Relaxed structures from a DFT study of aniline adsorbed on 4H-SiC(0001), with one OH on each top Si atom

They can include metastable forms and reference structures, such as a clean host or a free molecule. Learned potentials proposed many of the starting structures, and made any amorphous part.

A slab (C54H31NO12Si48), relaxed in r2SCAN+rVV10 with the first 36 atoms held:
146
Lattice="10.6518 0 0 -5.3259 9.2248 0 0 0 32" pbc="T T F"
H 0 0 5
H 5.326 0 5
H 2.663 1.538 5
H 7.989 1.538 5
H 0 3.075 5
H 5.326 3.075 5
H -2.663 4.613 5
H 2.663 4.613 5
H 0 6.15 5
H 5.326 6.15 5
H -2.663 7.688 5
H 2.663 7.688 5
C 0 0 6.098
C 5.326 0 6.098
C 2.663 1.537 6.098
C 7.989 1.537 6.098
C 0 3.075 6.098
C 5.326 3.075 6.098
C -2.663 4.612 6.098
C 2.663 4.612 6.098
C 0 6.15 6.098
C 5.326 6.15 6.098
C -2.663 7.687 6.098
C 2.663 7.687 6.098
Si 3.551 0 6.729
Si 8.877 0 6.729
Si 0.888 1.537 6.729
Si 6.213 1.537 6.729
Si -1.775 3.075 6.729
Si 3.551 3.075 6.729
Si 0.888 4.612 6.729
Si 6.213 4.612 6.729
Si -1.775 6.15 6.729
Si 3.551 6.15 6.729
Si -4.438 7.687 6.729
Si 0.888 7.687 6.729
C 3.551 0.001 8.618
C 8.877 0 8.616
C 0.888 1.536 8.617
C 6.213 1.535 8.617
C -1.775 3.076 8.616
C 3.55 3.076 8.617
C 0.887 4.612 8.617
C 6.213 4.61 8.617
C -1.775 6.151 8.617
C 3.551 6.15 8.616
C -4.437 7.685 8.617
C 0.887 7.686 8.618
Si 2.663 1.538 9.247
Si 7.989 1.538 9.244
Si 0 3.074 9.245
Si 5.325 3.072 9.247
Si -2.663 4.613 9.245
Si 2.663 4.614 9.245
Si -0.001 6.149 9.248
Si 5.326 6.147 9.245
Si -2.662 7.688 9.248
Si 2.663 7.688 9.244
Si -5.326 9.223 9.245
Si -0.001 9.222 9.249
C 2.663 1.541 11.132
C 7.99 1.541 11.125
C 0 3.071 11.128
C 5.325 3.068 11.132
C -2.663 4.615 11.128
C 2.662 4.617 11.128
C -0.002 6.147 11.134
C 5.326 6.144 11.127
C -2.662 7.69 11.133
C 2.663 7.689 11.126
C -0.001 9.22 11.134
C 5.326 9.22 11.127
Si 1.775 0.004 11.764
Si 7.103 0.005 11.76
Si 4.438 1.529 11.772
Si 9.764 1.531 11.76
Si 1.775 3.081 11.762
Si 7.102 3.079 11.762
Si -0.888 4.606 11.765
Si 4.437 4.606 11.762
Si -3.551 6.153 11.764
Si 1.775 6.156 11.764
Si -0.889 7.683 11.777
Si 4.438 7.68 11.76
C 7.112 0.015 13.643
C 1.779 0.013 13.654
C 4.441 1.521 13.671
C 9.771 1.522 13.651
C 1.78 3.092 13.653
C 7.108 3.087 13.651
C -0.882 4.598 13.657
C 4.441 4.597 13.652
C -3.547 6.16 13.653
C 1.78 6.167 13.657
C -0.883 7.676 13.679
C 4.445 7.669 13.65
Si 2.668 1.553 14.264
Si 8.002 1.554 14.261
Si 0.011 3.056 14.259
Si 5.34 3.061 14.262
Si -2.652 4.627 14.264
Si 2.674 4.631 14.259
Si 0.012 6.132 14.273
Si 5.337 6.13 14.262
Si -2.658 7.701 14.276
Si 2.677 7.708 14.257
Si 0.024 9.212 14.283
Si 5.336 9.205 14.258
O 2.705 1.637 15.915
O 8.128 1.635 15.911
O 0.107 2.969 15.912
O 5.495 3.039 15.901
O -2.537 4.697 15.914
O 2.77 4.708 15.914
O 0.116 6.034 15.923
O 5.421 6.065 15.914
O -2.639 7.756 15.923
O 2.764 7.796 15.91
O -5.239 9.12 15.913
O 0.256 9.174 15.903
H 7.322 1.964 16.341
H 1.896 2.054 16.256
H -0.699 2.589 16.3
H 7.295 4.994 16.338
H 1.972 5.097 16.305
H -0.692 5.669 16.316
H 4.624 5.678 16.311
H -3.489 8.075 16.269
H 1.967 8.226 16.27
H 4.601 8.743 16.29
H 4.698 2.851 16.419
H -0.471 9.176 16.572
H 3.14 0.207 18.1
N 4.142 0.192 18.221
H 2.888 2.531 18.505
C 4.713 1.402 18.632
C 3.955 2.573 18.692
H -0.868 8.594 18.712
H 6.686 0.566 18.815
C 6.088 1.469 18.88
C 4.567 3.789 18.973
H 3.964 4.689 19.001
C 6.687 2.686 19.168
C 5.934 3.856 19.208
H 7.756 2.722 19.345
H 6.408 4.806 19.418

A slab (C54H31NO12Si48), relaxed in r2SCAN+rVV10 with the first 36 atoms held:
146
Lattice="10.6518 0 0 -5.3259 9.2248 0 0 0 32" pbc="T T F"
H 0 0 5
H 5.326 0 5
H 2.663 1.538 5
H 7.989 1.538 5
H 0 3.075 5
H 5.326 3.075 5
H -2.663 4.613 5
H 2.663 4.613 5
H 0 6.15 5
H 5.326 6.15 5
H -2.663 7.688 5
H 2.663 7.688 5
C 0 0 6.098
C 5.326 0 6.098
C 2.663 1.537 6.098
C 7.989 1.537 6.098
C 0 3.075 6.098
C 5.326 3.075 6.098
C -2.663 4.612 6.098
C 2.663 4.612 6.098
C 0 6.15 6.098
C 5.326 6.15 6.098
C -2.663 7.687 6.098
C 2.663 7.687 6.098
Si 3.551 0 6.729
Si 8.877 0 6.729
Si 0.888 1.537 6.729
Si 6.213 1.537 6.729
Si -1.775 3.075 6.729
Si 3.551 3.075 6.729
Si 0.888 4.612 6.729
Si 6.213 4.612 6.729
Si -1.775 6.15 6.729
Si 3.551 6.15 6.729
Si -4.438 7.687 6.729
Si 0.888 7.687 6.729
C 3.55 0 8.618
C 8.878 0.001 8.617
C 0.888 1.536 8.617
C 6.214 1.536 8.616
C -1.775 3.077 8.617
C 3.55 3.074 8.617
C 0.888 4.611 8.616
C 6.213 4.611 8.617
C -1.776 6.151 8.617
C 3.551 6.15 8.617
C -4.438 7.686 8.618
C 0.888 7.686 8.616
Si 2.662 1.537 9.248
Si 7.989 1.539 9.245
Si 0 3.073 9.245
Si 5.325 3.072 9.245
Si -2.664 4.615 9.247
Si 2.663 4.613 9.245
Si 0 6.148 9.244
Si 5.326 6.148 9.247
Si -2.664 7.689 9.249
Si 2.663 7.688 9.245
Si -5.325 9.223 9.248
Si 0 9.223 9.244
C 2.661 1.538 11.134
C 7.989 1.542 11.127
C 0 3.07 11.128
C 5.325 3.069 11.128
C -2.664 4.617 11.131
C 2.663 4.615 11.128
C 0.001 6.145 11.125
C 5.326 6.145 11.131
C -2.664 7.691 11.134
C 2.663 7.691 11.127
C 0 9.221 11.126
C 5.327 9.22 11.133
Si 1.774 0.003 11.778
Si 7.101 0.006 11.76
Si 4.437 1.53 11.764
Si 9.764 1.532 11.764
Si 1.775 3.079 11.765
Si 7.1 3.079 11.761
Si -0.886 4.607 11.761
Si 4.438 4.605 11.761
Si -3.551 6.156 11.772
Si 1.775 6.155 11.76
Si -0.886 7.681 11.76
Si 4.437 7.682 11.764
C 7.108 0.016 13.65
C -0.881 4.598 13.65
C -0.878 7.671 13.644
C 1.78 0.009 13.68
C 4.443 1.518 13.657
C 9.768 1.524 13.654
C 1.78 3.087 13.657
C 7.104 3.088 13.651
C 4.442 4.593 13.652
C -3.548 6.163 13.671
C 1.782 6.164 13.651
C 4.441 7.672 13.654
Si 2.675 1.553 14.273
Si 8 1.555 14.262
Si 0.011 3.058 14.264
Si 5.337 3.054 14.258
Si -2.649 4.623 14.259
Si 2.674 4.629 14.258
Si 0.013 6.131 14.261
Si 5.33 6.132 14.264
Si -2.64 7.696 14.285
Si 2.673 7.705 14.259
Si 0.014 9.202 14.257
Si 5.331 9.208 14.277
O 8.083 1.618 15.914
O 2.783 1.651 15.922
O 0.126 2.989 15.914
O 5.433 2.977 15.912
O -2.491 4.642 15.897
O 2.771 4.717 15.912
O 0.138 6.048 15.91
O 5.364 6.047 15.914
O -2.407 7.731 15.905
O 2.75 7.789 15.913
O 0.101 9.115 15.91
O 5.355 9.15 15.925
H 1.972 2.009 16.319
H 7.286 2.004 16.312
H 4.633 2.589 16.303
H -0.695 2.697 16.339
H 1.964 5.096 16.299
H 4.552 5.631 16.252
H -0.667 5.713 16.338
H 1.938 8.168 16.29
H -0.695 8.686 16.272
H 4.506 8.83 16.273
H 7.362 4.805 16.419
H -3.129 7.695 16.576
H 5.816 7.402 18.117
N -3.835 7.401 18.238
H 5.529 5.074 18.473
C -3.282 6.175 18.627
C 6.594 5.013 18.664
H -1.298 6.977 18.832
H -3.508 8.207 18.751
H 6.57 2.892 18.931
C 7.187 3.783 18.922
C -1.91 6.082 18.879
C -1.33 4.851 19.145
C -2.1 3.691 19.16
H -0.262 4.795 19.324
H 9.012 2.73 19.352

A slab (C54H31NO12Si48), relaxed in r2SCAN+rVV10 with the first 36 atoms held:
146
Lattice="10.6518 0 0 -5.3259 9.2248 0 0 0 32" pbc="T T F"
H 0 0 5
H 5.326 0 5
H 2.663 1.538 5
H 7.989 1.538 5
H 0 3.075 5
H 5.326 3.075 5
H -2.663 4.613 5
H 2.663 4.613 5
H 0 6.15 5
H 5.326 6.15 5
H -2.663 7.688 5
H 2.663 7.688 5
C 0 0 6.098
C 5.326 0 6.098
C 2.663 1.537 6.098
C 7.989 1.537 6.098
C 0 3.075 6.098
C 5.326 3.075 6.098
C -2.663 4.612 6.098
C 2.663 4.612 6.098
C 0 6.15 6.098
C 5.326 6.15 6.098
C -2.663 7.687 6.098
C 2.663 7.687 6.098
Si 3.551 0 6.729
Si 8.877 0 6.729
Si 0.888 1.537 6.729
Si 6.213 1.537 6.729
Si -1.775 3.075 6.729
Si 3.551 3.075 6.729
Si 0.888 4.612 6.729
Si 6.213 4.612 6.729
Si -1.775 6.15 6.729
Si 3.551 6.15 6.729
Si -4.438 7.687 6.729
Si 0.888 7.687 6.729
C 3.551 0 8.616
C 8.877 0 8.617
C 0.888 1.536 8.617
C 6.214 1.536 8.617
C -1.775 3.076 8.617
C 3.551 3.076 8.617
C 0.888 4.611 8.617
C 6.214 4.611 8.617
C -1.775 6.151 8.617
C 3.551 6.151 8.617
C -4.438 7.686 8.617
C 0.888 7.686 8.617
Si 2.664 1.538 9.245
Si 7.989 1.538 9.246
Si 0 3.073 9.246
Si 5.326 3.073 9.246
Si -2.663 4.614 9.246
Si 2.663 4.614 9.246
Si 0.001 6.148 9.247
Si 5.326 6.148 9.246
Si -2.662 7.689 9.246
Si 2.664 7.688 9.247
Si -5.326 9.223 9.247
Si 0.001 9.223 9.246
C 2.664 1.54 11.127
C 7.99 1.541 11.13
C 0 3.07 11.13
C 5.326 3.07 11.128
C -2.663 4.616 11.129
C 2.664 4.617 11.128
C 0.001 6.145 11.131
C 5.327 6.146 11.129
C -2.662 7.691 11.129
C 2.664 7.69 11.131
C 0.001 9.22 11.129
C 5.326 9.22 11.131
Si 1.776 0.006 11.764
Si 7.102 0.005 11.765
Si 4.439 1.531 11.763
Si 9.764 1.53 11.766
Si 1.778 3.08 11.761
Si 7.101 3.08 11.763
Si -0.888 4.606 11.764
Si 4.439 4.606 11.762
Si -3.55 6.156 11.763
Si 1.776 6.154 11.767
Si -0.887 7.681 11.764
Si 4.439 7.681 11.766
C 1.784 3.089 13.648
C 1.782 0.016 13.657
C 7.108 0.014 13.656
C 4.444 1.52 13.654
C 9.77 1.52 13.66
C 7.107 3.089 13.653
C -0.884 4.595 13.656
C 4.445 4.596 13.653
C -3.544 6.166 13.655
C 1.782 6.163 13.662
C -0.882 7.671 13.655
C 4.445 7.67 13.659
Si 2.676 1.556 14.267
Si 8 1.555 14.269
Si 0.016 3.056 14.258
Si 5.338 3.055 14.262
Si -2.653 4.628 14.26
Si 2.677 4.625 14.265
Si 0.012 6.13 14.267
Si 5.339 6.13 14.263
Si -2.65 7.706 14.266
Si 2.676 7.705 14.269
Si -5.312 9.206 14.266
Si 0.013 9.206 14.262
O 2.794 1.617 15.915
O 8.085 1.626 15.916
O 0.187 3.017 15.89
O 5.438 2.977 15.913
O -2.586 4.707 15.915
O 2.822 4.671 15.91
O 5.441 6.042 15.914
O 0.092 6.066 15.914
O -2.563 7.784 15.92
O 2.78 7.79 15.917
O -5.199 9.129 15.915
O 0.106 9.128 15.914
H 7.284 2.001 16.314
H 4.629 2.617 16.311
H 7.24 5.071 16.276
H -0.687 5.651 16.318
H 4.639 5.669 16.314
H -3.361 8.184 16.305
H 1.979 8.159 16.32
H -0.712 8.786 16.308
H 4.644 8.795 16.332
H 2.004 1.966 16.362
H -0.569 2.739 16.429
H 1.995 4.818 16.394
H -1.994 5.607 18.393
H -0.545 6.45 18.436
C -1.042 3.227 18.812
H 8.525 3.222 18.781
C 1.04 4.441 18.822
C -0.36 4.452 18.784
H 1.579 5.383 18.809
N -1.058 5.647 18.764
H 9.764 1.098 18.887
C -0.339 2.033 18.874
C 1.053 2.025 18.906
C 1.732 3.239 18.883
H 2.816 3.255 18.906
H 1.597 1.09 18.951

A slab (C54H31NO12Si48), relaxed in r2SCAN+rVV10 with the first 36 atoms held:
146
Lattice="10.6518 0 0 -5.3259 9.2248 0 0 0 32" pbc="T T F"
H 0 0 5
H 5.326 0 5
H 2.663 1.538 5
H 7.989 1.538 5
H 0 3.075 5
H 5.326 3.075 5
H -2.663 4.613 5
H 2.663 4.613 5
H 0 6.15 5
H 5.326 6.15 5
H -2.663 7.688 5
H 2.663 7.688 5
C 0 0 6.098
C 5.326 0 6.098
C 2.663 1.537 6.098
C 7.989 1.537 6.098
C 0 3.075 6.098
C 5.326 3.075 6.098
C -2.663 4.612 6.098
C 2.663 4.612 6.098
C 0 6.15 6.098
C 5.326 6.15 6.098
C -2.663 7.687 6.098
C 2.663 7.687 6.098
Si 3.551 0 6.729
Si 8.877 0 6.729
Si 0.888 1.537 6.729
Si 6.213 1.537 6.729
Si -1.775 3.075 6.729
Si 3.551 3.075 6.729
Si 0.888 4.612 6.729
Si 6.213 4.612 6.729
Si -1.775 6.15 6.729
Si 3.551 6.15 6.729
Si -4.438 7.687 6.729
Si 0.888 7.687 6.729
C 3.551 0.001 8.617
C 8.877 0.001 8.616
C 0.889 1.536 8.617
C 6.214 1.536 8.617
C -1.774 3.076 8.616
C 3.551 3.076 8.617
C 0.889 4.612 8.617
C 6.214 4.611 8.617
C -1.774 6.151 8.617
C 3.552 6.151 8.617
C -4.437 7.685 8.617
C 0.888 7.687 8.617
Si 5.326 -0.001 9.248
Si 2.664 1.539 9.248
Si 7.99 1.539 9.244
Si 0.001 3.074 9.245
Si 5.326 3.073 9.248
Si -2.662 4.614 9.246
Si 2.664 4.614 9.247
Si 0.001 6.149 9.246
Si 5.327 6.147 9.247
Si -2.662 7.688 9.246
Si 2.664 7.688 9.245
Si -5.325 9.223 9.245
C 2.664 1.542 11.132
C 7.991 1.542 11.125
C 0.002 3.071 11.128
C 5.327 3.07 11.132
C -2.661 4.617 11.128
C 2.665 4.617 11.131
C 0.001 6.146 11.13
C 5.327 6.144 11.131
C -2.662 7.69 11.129
C 2.664 7.691 11.127
C 0 9.222 11.133
C 5.327 9.22 11.126
Si 1.776 0.005 11.762
Si 7.105 0.006 11.76
Si 4.439 1.534 11.773
Si 9.767 1.531 11.759
Si 1.777 3.082 11.765
Si 7.104 3.08 11.763
Si -0.886 4.607 11.763
Si 4.44 4.605 11.768
Si -3.55 6.155 11.765
Si 1.777 6.157 11.764
Si -0.887 7.681 11.766
Si 4.439 7.681 11.762
C 1.781 0.013 13.649
C 7.112 0.017 13.646
C -0.878 1.522 13.65
C 4.442 1.525 13.672
C 1.782 3.093 13.657
C 7.111 3.089 13.65
C -0.88 4.598 13.655
C 4.445 4.595 13.663
C -3.544 6.165 13.658
C 1.783 6.168 13.657
C -0.881 7.672 13.66
C 4.444 7.671 13.653
Si 2.669 1.552 14.27
Si 8.006 1.556 14.257
Si 0.012 3.057 14.26
Si 5.346 3.059 14.282
Si -2.649 4.629 14.263
Si 2.676 4.632 14.265
Si 0.015 6.133 14.265
Si 5.339 6.133 14.265
Si -2.651 7.707 14.268
Si 2.677 7.71 14.264
Si -5.312 9.206 14.259
Si 0.019 9.208 14.26
O 2.688 1.61 15.918
O 8.125 1.624 15.906
O 0.097 2.972 15.914
O 5.541 3.029 15.91
O -2.534 4.719 15.913
O 2.763 4.719 15.921
O 0.119 6.048 15.916
O 5.418 6.07 15.919
O -2.572 7.784 15.916
O 2.782 7.783 15.916
O -5.227 9.128 15.912
O 0.191 9.144 15.893
H 7.301 1.922 16.327
H 1.863 1.994 16.259
H -0.71 2.589 16.296
H 1.962 5.119 16.299
H 7.302 5.054 16.316
H -0.69 5.69 16.315
H 4.596 5.725 16.302
H -3.371 8.178 16.3
H 1.992 8.168 16.332
H 4.619 8.745 16.296
H -0.584 8.871 16.406
H 4.805 2.862 16.535
N 4.261 2.631 18.388
H 3.256 2.593 18.459
H 3.152 0.22 18.592
C 4.23 0.223 18.719
C 4.924 1.435 18.677
C 6.313 1.429 18.828
H 6.858 2.367 18.786
H 4.642 3.449 18.84
H -0.959 7.322 18.897
C -0.407 8.254 18.887
C 6.992 0.232 18.995
C 0.978 8.248 19.022
H 8.072 0.244 19.091
H 1.513 7.314 19.14
